Relaxed crystal structures

Cs2TlAlH6 (Fm-3m), relaxed in HSE06:
{"group": "Fm-3m", "cell": {"a": 8.859}, "sites": [["Cs", "8c", 0.25, 0.25, 0.25], ["Tl", "4a", 0, 0, 0], ["Al", "4b", 0.5, 0.5, 0.5], ["H", "24e", 0.2985, 0, 0]]}

K2NaAlH6 (Fm-3m), relaxed in HSE06:
{"group": "Fm-3m", "cell": {"a": 8.073}, "sites": [["K", "8c", 0.25, 0.25, 0.25], ["Na", "4a", 0, 0, 0], ["Al", "4b", 0.5, 0.5, 0.5], ["H", "24e", 0.2811, 0, 0]]}

Cs2RhTlH6 (Fm-3m), relaxed in HSE06:
{"group": "Fm-3m", "cell": {"a": 8.81}, "sites": [["Cs", "8c", 0.25, 0.25, 0.25], ["Tl", "4a", 0, 0, 0], ["Rh", "4b", 0.5, 0.5, 0.5], ["H", "24e", 0.3089, 0, 0]]}

Cs2MgSnH6 (Fm-3m), relaxed in HSE06:
{"group": "Fm-3m", "cell": {"a": 8.855}, "sites": [["Cs", "8c", 0.25, 0.25, 0.25], ["Sn", "4a", 0, 0, 0], ["Mg", "4b", 0.5, 0.5, 0.5], ["H", "24e", 0.2651, 0, 0]]}

Cs2IrTlH6 (Fm-3m), relaxed in HSE06:
{"group": "Fm-3m", "cell": {"a": 8.82}, "sites": [["Cs", "8c", 0.25, 0.25, 0.25], ["Tl", "4a", 0, 0, 0], ["Ir", "4b", 0.5, 0.5, 0.5], ["H", "24e", 0.3081, 0, 0]]}

Rb2RhInH6 (Fm-3m), relaxed in HSE06:
{"group": "Fm-3m", "cell": {"a": 8.445}, "sites": [["Rb", "8c", 0.25, 0.25, 0.25], ["In", "4a", 0, 0, 0], ["Rh", "4b", 0.5, 0.5, 0.5], ["H", "24e", 0.3006, 0, 0]]}

K2RhInH6 (Fm-3m), relaxed in HSE06:
{"group": "Fm-3m", "cell": {"a": 8.197}, "sites": [["K", "8c", 0.25, 0.25, 0.25], ["In", "4a", 0, 0, 0], ["Rh", "4b", 0.5, 0.5, 0.5], ["H", "24e", 0.2952, 0, 0]]}

K2RuSnH6 (Fm-3m), relaxed in HSE06:
{"group": "Fm-3m", "cell": {"a": 8.002}, "sites": [["K", "8c", 0.25, 0.25, 0.25], ["Sn", "4a", 0, 0, 0], ["Ru", "4b", 0.5, 0.5, 0.5], ["H", "24e", 0.2803, 0, 0]]}

K2RhGaH6 (Fm-3m), relaxed in HSE06:
{"group": "Fm-3m", "cell": {"a": 7.995}, "sites": [["K", "8c", 0.25, 0.25, 0.25], ["Ga", "4a", 0, 0, 0], ["Rh", "4b", 0.5, 0.5, 0.5], ["H", "24e", 0.2893, 0, 0]]}

K2RhInH6 (R3m), relaxed in HSE06:
{"group": "R3m", "cell": {"a": 6.41, "c": 13.158}, "sites": [["Rh", "3a", 0, 0, 0], ["In", "3a", 0, 0, 0.2106], ["K", "3a", 0, 0, 0.4763], ["K", "3a", 0, 0, 0.7397], ["H", "9b", 0.1253, 0.8747, 0.0693], ["H", "9b", 0.8805, 0.1195, 0.9249]]}

K2RhInH6 (R-3m), relaxed in HSE06:
{"group": "R-3m", "cell": {"a": 5.932, "c": 31.223}, "sites": [["K", "6c", 0, 0, 0.1254], ["K", "6c", 0, 0, 0.3023], ["In", "6c", 0, 0, 0.4077], ["Rh", "3a", 0, 0, 0], ["Rh", "3b", 0, 0, 0.5], ["H", "18h", 0.1363, 0.8637, 0.4713], ["H", "18h", 0.2033, 0.7967, 0.6343]]}
